Relaxed structures: In0.75Ga0.25As/In0.1875Al0.8125As0.625Sb0.375 on InP(001)

Each layer is strained to the substrate's lattice, and an alloy is one quasirandom cell.

A superlattice of the two layers (Al19As41Ga5In24Sb7), relaxed in r2SCAN:
96
Lattice="8.3226 0 0 0 8.3226 0 0 0 36.0851" pbc="T T T"
Ga 4.165 4.185 0.647
In 4.164 8.32 0.593
In 0.003 8.243 0.729
In 0.002 4.246 0.786
As 2.228 4.198 2.181
As 6.099 4.186 2.171
As 2.134 8.293 2.238
As 6.195 8.306 2.228
In 2.152 2.096 3.753
In 6.172 2.097 3.754
In 2.179 6.231 3.846
In 6.151 6.233 3.801
As 8.321 2.093 5.224
As 8.305 6.235 5.274
As 4.164 2.081 5.449
As 4.192 6.243 5.539
In 8.293 0.024 6.821
In 8.294 4.141 6.824
Ga 4.178 0.033 6.862
Ga 4.179 4.129 6.861
As 2.176 0.002 8.264
As 6.145 4.062 8.347
As 2.168 4.155 8.252
As 6.133 0.098 8.359
In 2.13 2.086 9.834
Ga 6.173 2.088 9.833
In 2.146 6.231 9.829
In 6.179 6.233 9.833
As 8.216 2.06 11.213
As 0.003 6.259 11.311
As 4.249 2.152 11.395
As 4.161 6.159 11.493
In 8.304 4.13 12.809
In 4.175 0.02 12.95
In 8.298 0.027 12.873
Ga 4.179 4.133 12.877
As 2.157 4.118 14.291
As 6.163 4.145 14.323
As 2.051 0.019 14.474
As 6.263 0.003 14.51
In 2.072 6.169 15.936
In 2.087 2.134 16.006
In 6.23 2.14 16.001
In 6.246 6.17 15.974
As 4.152 6.126 17.525
As 4.164 2.169 17.595
As 8.315 2.199 17.586
As 0.003 6.114 17.564
Al 4.163 4.178 18.999
In 4.169 8.278 19.007
In 8.306 8.315 19.02
Al 8.313 4.161 19.057
As 2.11 4.174 20.393
As 6.203 4.175 20.436
As 2.088 8.298 20.573
As 6.225 8.297 20.624
Al 2.174 2.114 21.789
Al 6.123 2.117 21.86
Al 2.099 6.193 21.857
Al 6.216 6.19 21.926
As 0.033 6.13 23.213
As 4.112 2.09 23.309
Sb 0.021 2.168 23.28
As 4.12 6.227 23.299
Al 4.064 4.168 24.693
Al 4.065 8.313 24.691
Al 0.12 4.287 24.809
In 0.089 8.196 24.822
As 2.13 4.205 26.233
Sb 6.22 4.21 26.223
As 2.227 8.288 26.338
Sb 6.113 8.282 26.35
Al 2.115 2.113 27.61
Al 2.207 6.212 27.73
Al 6.247 2.127 27.804
Al 6.106 6.196 27.933
Sb 0.071 2.161 29.292
Sb 4.123 2.188 29.308
As 4.1 6.126 29.312
Sb 0.045 6.186 29.289
Al 4.133 4.272 30.907
In 4.136 8.226 30.868
In 0.029 0.01 31.034
Al 0.03 4.18 30.976
As 6.216 4.209 32.296
As 2.11 4.209 32.351
As 6.179 8.303 32.511
As 2.151 8.303 32.565
Al 2.214 2.148 33.748
Al 6.112 2.148 33.714
Al 6.232 6.198 33.819
Al 2.095 6.199 33.853
Sb 8.318 2.112 35.143
As 4.17 2.213 35.228
As 4.171 6.129 35.212
As 8.317 6.217 35.157
